Relaxed crystal structures

CsZnNiF6 (Imma), relaxed in r2SCAN+U:
{"group": "Imma", "cell": {"a": 7.112, "b": 7.463, "c": 10.07}, "sites": [["Ni", "4a", 0, 0, 0], ["Zn", "4c", 0.25, 0.25, 0.25], ["Cs", "4e", 0, 0.25, 0.6295], ["F", "4e", 0, 0.25, 0.9351], ["F", "4e", 0, 0.25, 0.3281], ["F", "16j", 0.1833, 0.0488, 0.1215]]}

Mg3Ni2F12 (R3), relaxed in r2SCAN+U:
{"group": "R3", "cell": {"a": 4.954, "c": 26.355}, "sites": [["Ni", "3a", 0, 0, 0], ["Ni", "3a", 0, 0, 0.1656], ["Mg", "3a", 0, 0, 0.8342], ["Mg", "3a", 0, 0, 0.4146], ["Mg", "3a", 0, 0, 0.5853], ["F", "9b", 0.2817, 0.307, 0.0384], ["F", "9b", 0.7182, 0.6929, 0.9615], ["F", "9b", 0.6586, 0.6572, 0.1253], ["F", "9b", 0.337, 0.3346, 0.8745]]}

Mg3Ni2F12 (R3), relaxed in r2SCAN+U:
{"group": "R3", "cell": {"a": 4.956, "c": 26.085}, "sites": [["Ni", "3a", 0, 0, 0], ["Mg", "3a", 0, 0, 0.1649], ["Mg", "3a", 0, 0, 0.8343], ["Ni", "3a", 0, 0, 0.4139], ["Mg", "3a", 0, 0, 0.5848], ["F", "9b", 0.2873, 0.3072, 0.0389], ["F", "9b", 0.7165, 0.6927, 0.9612], ["F", "9b", 0.6623, 0.6597, 0.1252], ["F", "9b", 0.3382, 0.3393, 0.8735]]}

Mg3Ni2F12 (Cmmm), relaxed in r2SCAN+U:
{"group": "Cmmm", "cell": {"a": 6.618, "b": 6.411, "c": 8.842}, "sites": [["Ni", "4l", 0, 0.5, 0.1627], ["Mg", "2c", 0.5, 0, 0.5], ["Mg", "4k", 0, 0, 0.3207], ["F", "4g", 0.3129, 0, 0], ["F", "8o", 0.3038, 0, 0.3293], ["F", "8n", 0, 0.2233, 0.1682], ["F", "4j", 0, 0.1948, 0.5]]}
